Computed properties of Sc3SbS3 (Cm)

Sc3SbS3 was modelled from In3AsS3 (Cm; itself a constructed crystal) by replacing As by Sb, then replacing In by Sc.

How was it computed?
We optimised the atoms and lattice with plane-wave r2SCAN in our DFT code, keeping the symmetry. For comparison we relaxed it with the hybrid HSE06 (our DFT code) and PBEsol (our DFT code).

Computing times, on virtual CPUs of a shared AMD EPYC server
Method | k-points | One run
r2SCAN (our DFT code) | 10×10×6 | 4.1 min on 2 CPUs
PBEsol (our DFT code) | 10×10×6 | 2.7 min on 1 CPU
rMS-RPBEl (VASP) | 10×10×6 | not given
r2SCAN+SOC (our DFT code) | 10×10×6 | 7.5 min on 4 CPUs
HSE06 (our DFT code) | 10×10×6 | 1.7 min on 16 CPUs
One run is the wall time to compute the 7-atom cell from scratch, at fixed geometry with those k-points, plus any analysis of its bands, orbitals and charges, which differs between methods.

A machine-learned potential finds that this structure, once disturbed, distorts and gains at least 243 meV per atom. Spin-orbit coupling is left out of the properties listed below, though the crystal holds Sb. The formation energy's elemental references include the S8 molecule.

Where are the atoms?
Monoclinic, Cm (No. 8), with a = 14.266 Å, b = 4.275 Å, c = 7.467 Å, β = 100.6°
S 2a (0.8266, 0, 0.956), 2a (0.3348, 0, 0.419), 2a (0.0497, 0, 0.680)
Sb 2a (0.5835, 0, 0.196)
Sc 2a (0.9939, 0, 0.980), 2a (0.7869, 0, 0.248), 2a (0.5072, 0, 0.518)

What is known of its stability?
At 0 K, r2SCAN finds no imaginary vibration at the zone centre, though PBEsol finds almost no stiffness against one strain.

What does the calculation predict?
Property | Method and value
Band gap (eV) | r2SCAN gives 1.21, HSE06 gives 1.61, PBEsol gives 0.85
Formation energy (eV/atom) | r2SCAN gives −1.507, HSE06 gives −1.472, PBEsol gives −1.239
Volume per atom (Å³) | r2SCAN gives 31.97, HSE06 gives 32.42, PBEsol gives 30.72
Harmonic-mean electron mass (m_e) | r2SCAN gives 3.625, HSE06 gives 2.565, PBEsol gives 2.989

In r2SCAN the gap is indirect; the valence edge is mainly Sb p and Sc d; the conduction edge is mainly Sc d. Local-orbital LDA in the program SIESTA has no result, as its relaxation didn't settle in 14 steps. The machine-learned potential PET-OMAD-S has no result, as its relaxation didn't settle in 90 steps.